Relaxed structures from a DFT study of gaseous HfI(NMe2)2; name: bis(dimethylamido)iodohafnium

They can include metastable forms and fragments. An ion may have rearranged or come apart. Learned potentials proposed many of the starting structures.

The neutral form of HfI(NMe2)2 (4 C, 12 H, 1 Hf, 1 I and 2 N atoms, doublet), relaxed in ωB97X-D3(BJ):
20
pbc="F F F"
Hf -0.826 -0.41 0.663
I -2.817 -1.412 2.23
C -0.367 2.059 2.244
N 0.014 1.385 1.012
C 0.951 2.147 0.212
H 0.507 2.24 2.898
H -0.852 3.033 2.043
H -1.086 1.447 2.817
H 1.184 1.617 -0.725
H 0.537 3.135 -0.062
H 1.903 2.319 0.75
C -0.963 -2.525 -1.413
N -0.125 -1.446 -0.913
C 1.124 -1.309 -1.633
H -1.901 -2.59 -0.832
H -1.243 -2.369 -2.472
H -0.458 -3.506 -1.332
H 0.958 -1.06 -2.699
H 1.743 -0.512 -1.192
H 1.716 -2.243 -1.595

The cation of HfI(NMe2)2 (4 C, 12 H, 1 Hf, 1 I and 2 N atoms, charge +1, singlet), relaxed in ωB97X-D3(BJ):
20
pbc="F F F"
Hf -0.415 -0.676 1.051
I -2.876 -0.976 1.964
C -0.189 1.886 2.181
N 0.16 1.197 0.932
C 0.717 2.081 -0.083
H 0.701 2.353 2.634
H -0.961 2.656 2.017
H -0.603 1.174 2.925
H 0.936 1.521 -1.002
H 0 2.881 -0.331
H 1.648 2.549 0.276
C -1.025 -2.339 -1.597
N -0.205 -1.569 -0.67
C 1.171 -1.333 -1.115
H -2.034 -2.469 -1.184
H -1.103 -1.819 -2.566
H -0.582 -3.334 -1.768
H 1.21 -0.738 -2.043
H 1.743 -0.763 -0.347
H 1.707 -2.283 -1.272

The anion of HfI(NMe2)2 (4 C, 12 H, 1 Hf, 1 I and 2 N atoms, charge -1, singlet), relaxed in ωB97X-D3(BJ):
20
pbc="F F F"
Hf -0.979 -0.595 0.912
I -2.95 -1.43 2.679
C 0.022 1.984 2.245
N -0.081 1.251 1.006
C 0.444 1.982 -0.121
H 1.075 2.224 2.508
H -0.539 2.945 2.211
H -0.389 1.389 3.079
H 0.286 1.414 -1.052
H -0.053 2.968 -0.25
H 1.535 2.179 -0.02
C -0.896 -2.227 -1.805
N -0.219 -1.45 -0.8
C 1.204 -1.348 -1.036
H -1.974 -2.285 -1.58
H -0.798 -1.78 -2.819
H -0.503 -3.267 -1.867
H 1.43 -0.819 -1.989
H 1.689 -0.791 -0.215
H 1.696 -2.343 -1.086
